Relaxed structures: P6/mmm BaAg5(0001) on Fd-3m C(111)

3 cells of BaAg5(0001) on 16 of C(111), with [01-10] along [10-1]; the film is strained by −0.2% and −0.2% in the plane and +0.4% along its normal. The learned potential PET-MAD placed the film on the substrate, for up to three pairs of terminations. DFT then relaxed up to 6 Å on each side of the interface, with the rest of the substrate held and the rest of the film rigid, and the same atoms of each slab alone.

The slab of Fd-3m C(111) alone (224 C and 16 H atoms), relaxed in r2SCAN+rVV10:
240
Lattice="10.0658 0 0 -5.0329 8.7173 0 0 0 28" pbc="T T F"
H 1.26 0.726 6.898
H 3.776 0.726 6.898
H 6.293 0.726 6.898
H 8.809 0.726 6.898
H 0.002 2.905 6.898
H 2.518 2.905 6.898
H 5.035 2.905 6.898
H 7.551 2.905 6.898
H -1.257 5.085 6.898
H 1.26 5.085 6.898
H 3.776 5.085 6.898
H 6.293 5.085 6.898
H -2.515 7.264 6.898
H 0.002 7.264 6.898
H 2.518 7.264 6.898
H 5.035 7.264 6.898
C 1.259 0.726 7.998
C 3.775 0.726 7.998
C 6.292 0.726 7.998
C 8.808 0.726 7.998
C 0 2.905 7.998
C 2.517 2.905 7.998
C 5.033 2.905 7.998
C 7.55 2.905 7.998
C -1.258 5.085 7.998
C 1.259 5.085 7.998
C 3.775 5.085 7.998
C 6.292 5.085 7.998
C -2.516 7.264 7.998
C 0 7.264 7.998
C 2.517 7.264 7.998
C 5.033 7.264 7.998
C 0.001 1.452 8.483
C 2.517 1.452 8.483
C 5.034 1.452 8.483
C 7.55 1.452 8.483
C -1.258 3.631 8.483
C 1.259 3.631 8.483
C 3.775 3.631 8.483
C 6.292 3.631 8.483
C -2.516 5.811 8.483
C 0.001 5.811 8.483
C 2.517 5.811 8.483
C 5.034 5.811 8.483
C -3.774 7.99 8.483
C -1.258 7.99 8.483
C 1.259 7.99 8.483
C 3.775 7.99 8.483
C 0 1.452 10.025
C 2.517 1.452 10.025
C 5.033 1.452 10.025
C 7.55 1.452 10.025
C -1.258 3.632 10.025
C 1.258 3.632 10.025
C 3.775 3.632 10.025
C 6.291 3.632 10.025
C -2.516 5.811 10.025
C 0 5.811 10.025
C 2.517 5.811 10.025
C 5.033 5.811 10.025
C -3.775 7.99 10.025
C -1.258 7.99 10.025
C 1.258 7.99 10.025
C 3.775 7.99 10.025
C 0 0 10.537
C 2.517 0 10.537
C 5.033 0 10.537
C 7.55 0 10.537
C -1.258 2.179 10.537
C 1.259 2.179 10.537
C 3.775 2.179 10.537
C 6.292 2.179 10.537
C -2.516 4.358 10.537
C 0 4.358 10.537
C 2.517 4.358 10.537
C 5.033 4.358 10.537
C -3.774 6.537 10.537
C -1.258 6.537 10.537
C 1.259 6.537 10.537
C 3.775 6.537 10.537
C 0 0 12.075
C 2.517 0 12.075
C 5.033 0 12.075
C 7.549 0 12.075
C -1.258 2.179 12.075
C 1.258 2.179 12.075
C 3.775 2.179 12.075
C 6.291 2.179 12.075
C -2.517 4.359 12.075
C 0 4.359 12.075
C 2.517 4.359 12.075
C 5.033 4.359 12.075
C -3.775 6.538 12.075
C -1.258 6.538 12.075
C 1.258 6.538 12.075
C 3.775 6.538 12.075
C 1.258 0.726 12.588
C 3.775 0.726 12.588
C 6.291 0.726 12.588
C 8.808 0.726 12.588
C 0 2.906 12.588
C 2.517 2.906 12.588
C 5.033 2.906 12.588
C 7.549 2.906 12.588
C -1.258 5.085 12.588
C 1.258 5.085 12.588
C 3.775 5.085 12.588
C 6.291 5.085 12.588
C -2.517 7.264 12.588
C 0 7.264 12.588
C 2.517 7.264 12.588
C 5.033 7.264 12.588
C 1.258 0.726 14.129
C 3.775 0.726 14.129
C 6.291 0.726 14.129
C 8.808 0.726 14.129
C 0 2.906 14.129
C 2.517 2.906 14.129
C 5.033 2.906 14.129
C 7.549 2.906 14.129
C -1.258 5.085 14.129
C 1.258 5.085 14.129
C 3.775 5.085 14.129
C 6.291 5.085 14.129
C -2.517 7.264 14.129
C 0 7.264 14.129
C 2.517 7.264 14.129
C 5.033 7.264 14.129
C 0 1.453 14.643
C 2.517 1.453 14.643
C 5.033 1.453 14.643
C 7.549 1.453 14.643
C -1.258 3.632 14.643
C 1.258 3.632 14.643
C 3.775 3.632 14.643
C 6.291 3.632 14.643
C -2.517 5.811 14.643
C 0 5.811 14.643
C 2.516 5.811 14.643
C 5.033 5.811 14.643
C -3.775 7.991 14.643
C -1.258 7.991 14.643
C 1.258 7.991 14.643
C 3.775 7.991 14.643
C 0 1.453 16.184
C 2.517 1.453 16.184
C 5.033 1.453 16.184
C 7.549 1.453 16.184
C -1.258 3.632 16.184
C 1.258 3.632 16.184
C 3.775 3.632 16.184
C 6.291 3.632 16.184
C -2.517 5.811 16.184
C 0 5.811 16.184
C 2.516 5.811 16.184
C 5.033 5.811 16.184
C -3.775 7.991 16.184
C -1.258 7.991 16.184
C 1.258 7.991 16.184
C 3.775 7.991 16.184
C 0 0 16.698
C 2.517 0 16.698
C 5.033 0 16.698
C 7.549 0 16.698
C -1.258 2.179 16.698
C 1.258 2.179 16.698
C 3.775 2.179 16.698
C 6.291 2.179 16.698
C -2.517 4.359 16.698
C 0 4.359 16.698
C 2.517 4.359 16.698
C 5.033 4.359 16.698
C -3.775 6.538 16.698
C -1.258 6.538 16.698
C 1.258 6.538 16.698
C 3.775 6.538 16.698
C 0.007 0.017 18.206
C 3.801 2.174 18.193
C 6.284 2.175 18.188
C 0.026 4.349 18.234
C 2.547 4.339 18.21
C -2.485 4.373 18.221
C 3.756 6.552 18.178
C -2.528 8.712 18.174
C 5.001 -0.001 18.287
C 1.268 2.176 18.342
C 8.783 2.191 18.293
C 5.049 4.368 18.346
C -1.263 6.543 18.347
C 1.262 6.522 18.318
C 6.26 6.548 18.283
C 7.547 0.006 18.365
C -0.002 7.268 18.646
C 1.308 0.682 18.732
C 3.686 0.763 18.714
C 5.086 2.862 18.736
C 7.461 2.953 18.732
C 1.313 5.006 18.741
C 4.937 7.319 18.726
C 8.881 0.737 18.801
C 6.211 0.758 18.801
C -0.088 2.948 18.8
C 2.617 2.896 18.753
C -1.169 5.071 18.773
C 3.708 5.142 18.761
C 6.375 5.091 18.802
C 2.55 7.242 18.778
C -2.611 7.306 18.786
C 1.748 0.436 20.274
C 3.183 1.066 20.256
C 5.52 2.61 20.295
C 3.01 2.672 20.329
C 6.947 3.262 20.287
C 3.154 5.426 20.305
C 3.014 6.98 20.306
C 4.442 7.618 20.288
C 9.337 0.482 20.41
C 5.69 1.039 20.448
C -0.605 3.239 20.438
C -0.775 4.84 20.427
C 1.708 4.789 20.381
C 6.772 4.851 20.381
C -3.108 7.586 20.385
C 8.15 2.53 20.839
C 4.309 3.36 20.822
C 0.522 5.58 20.823
C 5.632 6.872 20.828
C 4.378 0.352 20.856
C 0.567 1.153 20.883
C 1.775 3.333 20.865
C -2 5.55 20.874
C 8.121 1.156 20.997
C 0.624 2.563 20.989
C 4.318 4.722 21.005
C 5.557 5.51 21.007
C -1.928 6.916 21.05
C 6.908 0.372 21.075
C 0.59 6.947 21.054
C -0.684 7.706 21.101
C 1.869 7.69 21.061

The strained slab of P6/mmm BaAg5(0001) alone (45 Ag and 9 Ba atoms), relaxed in r2SCAN+rVV10:
54
Lattice="10.0658 0 0 -5.0329 8.7173 0 0 0 25.6" pbc="T T F"
Ba -0.207 1.254 6.957
Ba 4.831 4.146 6.958
Ba -0.199 7.039 6.958
Ag 3.161 1.252 7.249
Ag -1.876 4.164 7.243
Ag 3.164 7.07 7.249
Ag 6.498 1.222 7.256
Ag 1.471 4.13 7.251
Ag -3.567 7.04 7.256
Ag 4.829 1.238 9.511
Ag 2.314 2.691 9.511
Ag 7.347 2.694 9.508
Ag -0.204 4.145 9.509
Ag -2.718 5.596 9.512
Ag 2.316 5.598 9.508
Ag 4.83 7.052 9.512
Ag -2.718 8.505 9.51
Ag 2.315 8.503 9.513
Ba -0.202 1.239 11.761
Ag 3.157 1.242 11.782
Ag 6.505 1.234 11.781
Ag -1.877 4.148 11.782
Ag 1.473 4.14 11.781
Ba 4.831 4.145 11.761
Ag -3.559 7.045 11.782
Ba -0.201 7.05 11.762
Ag 3.156 7.053 11.782
Ag 4.832 1.236 14.068
Ag 2.316 2.689 14.068
Ag 7.349 2.689 14.068
Ag -0.2 4.142 14.068
Ag -2.717 5.595 14.068
Ag 2.316 5.595 14.068
Ag 4.833 7.048 14.068
Ag -2.717 8.501 14.068
Ag 2.316 8.501 14.068
Ag 3.157 1.243 16.322
Ag 6.512 1.239 16.323
Ag -1.876 4.148 16.322
Ag 1.479 4.145 16.323
Ag -3.554 7.051 16.323
Ag 3.157 7.054 16.322
Ba -0.201 1.237 16.473
Ba 4.832 4.143 16.473
Ba -0.201 7.049 16.473
Ag 4.828 1.24 18.575
Ag 2.309 2.69 18.575
Ag 7.345 2.693 18.573
Ag -0.205 4.146 18.575
Ag -2.724 5.596 18.575
Ag 2.312 5.599 18.573
Ag 4.828 7.052 18.575
Ag -2.721 8.505 18.573
Ag 2.309 8.502 18.575

The interface (45 Ag, 9 Ba, 224 C and 16 H atoms), relaxed in r2SCAN+rVV10:
294
Lattice="10.0658 0 0 -5.0329 8.7173 0 0 0 40.96" pbc="T T F"
H 1.26 0.726 6.698
H 3.776 0.726 6.698
H 6.293 0.726 6.698
H 8.809 0.726 6.698
H 0.002 2.905 6.698
H 2.518 2.905 6.698
H 5.035 2.905 6.698
H 7.551 2.905 6.698
H -1.257 5.085 6.698
H 1.26 5.085 6.698
H 3.776 5.085 6.698
H 6.293 5.085 6.698
H -2.515 7.264 6.698
H 0.002 7.264 6.698
H 2.518 7.264 6.698
H 5.035 7.264 6.698
C 1.259 0.726 7.798
C 3.775 0.726 7.798
C 6.292 0.726 7.798
C 8.808 0.726 7.798
C 0 2.905 7.798
C 2.517 2.905 7.798
C 5.033 2.905 7.798
C 7.55 2.905 7.798
C -1.258 5.085 7.798
C 1.259 5.085 7.798
C 3.775 5.085 7.798
C 6.292 5.085 7.798
C -2.516 7.264 7.798
C 0 7.264 7.798
C 2.517 7.264 7.798
C 5.033 7.264 7.798
C 0.001 1.452 8.282
C 2.517 1.452 8.282
C 5.034 1.452 8.282
C 7.55 1.452 8.282
C -1.258 3.631 8.282
C 1.259 3.631 8.282
C 3.775 3.631 8.282
C 6.292 3.631 8.282
C -2.516 5.811 8.282
C 0.001 5.811 8.282
C 2.517 5.811 8.282
C 5.034 5.811 8.282
C -3.774 7.99 8.282
C -1.258 7.99 8.282
C 1.259 7.99 8.282
C 3.775 7.99 8.282
C 0 1.452 9.824
C 2.517 1.452 9.824
C 5.033 1.452 9.824
C 7.55 1.452 9.824
C -1.258 3.632 9.824
C 1.258 3.632 9.824
C 3.775 3.632 9.824
C 6.291 3.632 9.824
C -2.516 5.811 9.824
C 0 5.811 9.824
C 2.517 5.811 9.824
C 5.033 5.811 9.824
C -3.775 7.99 9.824
C -1.258 7.99 9.824
C 1.258 7.99 9.824
C 3.775 7.99 9.824
C 0 0 10.337
C 2.517 0 10.337
C 5.033 0 10.337
C 7.55 0 10.337
C -1.258 2.179 10.337
C 1.259 2.179 10.337
C 3.775 2.179 10.337
C 6.292 2.179 10.337
C -2.516 4.358 10.337
C 0 4.358 10.337
C 2.517 4.358 10.337
C 5.033 4.358 10.337
C -3.774 6.537 10.337
C -1.258 6.537 10.337
C 1.259 6.537 10.337
C 3.775 6.537 10.337
C 0 0 11.874
C 2.517 0 11.874
C 5.033 0 11.874
C 7.549 0 11.874
C -1.258 2.179 11.874
C 1.258 2.179 11.874
C 3.775 2.179 11.874
C 6.291 2.179 11.874
C -2.517 4.359 11.874
C 0 4.359 11.874
C 2.517 4.359 11.874
C 5.033 4.359 11.874
C -3.775 6.538 11.874
C -1.258 6.538 11.874
C 1.258 6.538 11.874
C 3.775 6.538 11.874
C 1.258 0.726 12.388
C 3.775 0.726 12.388
C 6.291 0.726 12.388
C 8.808 0.726 12.388
C 0 2.906 12.388
C 2.517 2.906 12.388
C 5.033 2.906 12.388
C 7.549 2.906 12.388
C -1.258 5.085 12.388
C 1.258 5.085 12.388
C 3.775 5.085 12.388
C 6.291 5.085 12.388
C -2.517 7.264 12.388
C 0 7.264 12.388
C 2.517 7.264 12.388
C 5.033 7.264 12.388
C 1.258 0.726 13.929
C 3.775 0.726 13.929
C 6.291 0.726 13.929
C 8.808 0.726 13.929
C 0 2.906 13.929
C 2.517 2.906 13.929
C 5.033 2.906 13.929
C 7.549 2.906 13.929
C -1.258 5.085 13.929
C 1.258 5.085 13.929
C 3.775 5.085 13.929
C 6.291 5.085 13.929
C -2.517 7.264 13.929
C 0 7.264 13.929
C 2.517 7.264 13.929
C 5.033 7.264 13.929
C 0 1.453 14.443
C 2.517 1.453 14.443
C 5.033 1.453 14.443
C 7.549 1.453 14.443
C -1.258 3.632 14.443
C 1.258 3.632 14.443
C 3.775 3.632 14.443
C 6.291 3.632 14.443
C -2.517 5.811 14.443
C 0 5.811 14.443
C 2.516 5.811 14.443
C 5.033 5.811 14.443
C -3.775 7.991 14.443
C -1.258 7.991 14.443
C 1.258 7.991 14.443
C 3.775 7.991 14.443
C 0 1.453 15.984
C 2.517 1.453 15.984
C 5.033 1.453 15.984
C 7.549 1.453 15.984
C -1.258 3.632 15.984
C 1.258 3.632 15.984
C 3.775 3.632 15.984
C 6.291 3.632 15.984
C -2.517 5.811 15.984
C 0 5.811 15.984
C 2.516 5.811 15.984
C 5.033 5.811 15.984
C -3.775 7.991 15.984
C -1.258 7.991 15.984
C 1.258 7.991 15.984
C 3.775 7.991 15.984
C 0 0 16.497
C 2.517 0 16.497
C 5.033 0 16.497
C 7.549 0 16.497
C -1.258 2.179 16.497
C 1.258 2.179 16.497
C 3.775 2.179 16.497
C 6.291 2.179 16.497
C -2.517 4.359 16.497
C 0 4.359 16.497
C 2.517 4.359 16.497
C 5.033 4.359 16.497
C -3.775 6.538 16.497
C -1.258 6.538 16.497
C 1.258 6.538 16.497
C 3.775 6.538 16.497
C 2.515 -0.001 18.039
C 1.253 2.181 18.037
C 3.773 2.179 18.028
C -2.517 4.365 18.046
C -0.003 4.36 18.044
C 2.515 4.365 18.038
C 5.036 4.36 18.04
C -3.776 6.541 18.045
C -1.261 6.536 18.047
C 5.03 0.002 18.052
C 6.291 2.184 18.053
C 8.801 2.18 18.054
C 1.252 6.542 18.054
C 3.775 6.54 18.063
C 2.519 8.714 18.072
C 5.032 8.716 18.062
C 1.263 0.725 18.544
C 3.769 0.729 18.527
C 6.291 0.729 18.538
C -0.005 2.909 18.533
C 2.509 2.912 18.503
C 5.028 2.909 18.526
C 1.254 5.086 18.533
C 3.782 5.083 18.544
C 6.293 5.091 18.544
C -2.518 7.261 18.542
C -0.011 7.267 18.549
C 8.81 0.729 18.569
C 7.545 2.918 18.55
C -1.256 5.085 18.551
C 2.513 7.258 18.57
C 5.038 7.261 18.562
C 3.778 0.733 20.116
C 2.501 2.915 20.085
C 5.028 2.899 20.116
C 7.535 2.91 20.145
C 6.289 5.089 20.134
C -2.521 7.264 20.133
C -0.011 7.276 20.144
C 1.267 0.727 20.158
C 6.299 0.724 20.235
C 8.81 0.733 20.185
C -0.001 2.908 20.158
C -1.258 5.086 20.163
C 1.257 5.087 20.159
C 3.776 5.079 20.159
C 2.514 7.266 20.187
C 5.032 7.265 20.221
C 1.257 3.635 20.442
C 2.527 1.475 20.545
C 5.03 1.455 20.475
C 3.76 3.613 20.545
C 0.013 1.456 20.596
C 7.555 1.463 20.593
C -1.264 3.627 20.584
C 6.27 3.634 20.57
C -2.522 5.815 20.578
C 0.003 5.821 20.583
C 2.519 5.805 20.597
C 5.028 5.8 20.56
C -3.767 8 20.561
C -1.27 8.007 20.57
C 1.251 7.985 20.594
C 3.77 7.997 20.632
Ag 3.015 2.622 22.563
Ag -1.511 2.727 22.666
Ag 5.683 4.264 22.664
Ag 0.658 6.498 22.665
Ag -2.099 8.21 22.665
Ag 0.703 1.097 22.786
Ag 3.176 5.39 22.787
Ag -1.915 5.469 22.803
Ag 3.55 8.127 22.809
Ba 5.785 1.028 23.022
Ba 0.696 3.964 24.759
Ba 5.716 6.876 24.839
Ag 2.598 1.086 24.91
Ag 7.267 3.737 24.92
Ag 4.138 3.755 24.91
Ag -0.856 7.102 24.921
Ag 8.763 1.105 24.951
Ag 2.17 7.125 24.951
Ag 0.677 1.082 27.104
Ag -1.846 5.431 27.099
Ag 3.181 5.421 27.103
Ag 3.181 2.529 27.207
Ag 8.258 2.557 27.224
Ag 5.704 3.983 27.195
Ag 0.662 6.836 27.225
Ag -1.85 8.334 27.196
Ag 3.232 8.311 27.221
Ag 2.35 1.072 29.449
Ba 5.705 1.072 29.449
Ag 9.06 1.072 29.449
Ba 0.672 3.978 29.449
Ag 4.027 3.978 29.449
Ag 7.383 3.978 29.449
Ag -1.006 6.883 29.449
Ag 2.35 6.883 29.449
Ba 5.705 6.883 29.449
Ag 0.674 1.078 31.727
Ag 3.193 2.522 31.725
Ag 8.222 2.527 31.725
Ag 5.707 3.984 31.727
Ag -1.84 5.428 31.725
Ag 3.189 5.433 31.725
Ag 0.674 6.89 31.727
Ag -1.844 8.339 31.725
Ag 3.193 8.333 31.725
Ag 2.345 1.073 34.007
Ag 9.057 1.085 33.994
Ag 4.024 3.991 33.994
Ag 7.378 3.979 34.007
Ag -1.009 6.896 33.994
Ag 2.345 6.885 34.007
Ba 5.702 1.078 34.198
Ba 0.669 3.984 34.198
Ba 5.702 6.89 34.198

The strained slab of P6/mmm BaAg5(0001) alone (45 Ag and 9 Ba atoms), relaxed in r2SCAN+rVV10:
54
Lattice="10.0658 0 0 -5.0329 8.7173 0 0 0 25.6" pbc="T T F"
Ag 0.747 1.039 7.036
Ag 3.263 2.492 7.036
Ag 8.296 2.492 7.036
Ag 5.78 3.945 7.036
Ag -1.77 5.398 7.036
Ag 3.263 5.398 7.036
Ag 0.747 6.851 7.036
Ag -1.77 8.303 7.036
Ag 3.263 8.304 7.036
Ba 5.78 1.039 9.054
Ba 0.747 3.945 9.054
Ba 5.78 6.851 9.054
Ag 2.426 1.041 9.286
Ag 9.133 1.036 9.286
Ag 4.1 3.942 9.286
Ag 7.459 3.947 9.286
Ag -0.933 6.848 9.286
Ag 2.426 6.853 9.286
Ag 0.748 1.039 11.531
Ag 3.264 2.491 11.529
Ag 8.298 2.491 11.531
Ag 5.781 3.945 11.531
Ag -1.768 5.397 11.529
Ag 3.265 5.397 11.531
Ag 0.748 6.85 11.531
Ag -1.768 8.303 11.531
Ag 3.264 8.303 11.529
Ag 2.428 1.037 13.817
Ba 5.783 1.037 13.817
Ag 9.138 1.037 13.817
Ba 0.75 3.943 13.817
Ag 4.105 3.943 13.817
Ag 7.461 3.943 13.817
Ag -0.928 6.849 13.817
Ag 2.428 6.849 13.817
Ba 5.783 6.849 13.817
Ag 0.752 1.044 16.095
Ag 3.271 2.487 16.093
Ag 8.3 2.493 16.093
Ag 5.785 3.949 16.095
Ag -1.762 5.393 16.093
Ag 3.267 5.399 16.093
Ag 0.752 6.855 16.095
Ag -1.766 8.304 16.093
Ag 3.271 8.299 16.093
Ag 2.423 1.039 18.375
Ag 9.135 1.051 18.361
Ag 7.456 3.945 18.375
Ag 4.102 3.956 18.361
Ag -0.931 6.862 18.361
Ag 2.423 6.85 18.375
Ba 5.78 1.044 18.565
Ba 0.747 3.95 18.565
Ba 5.78 6.855 18.565
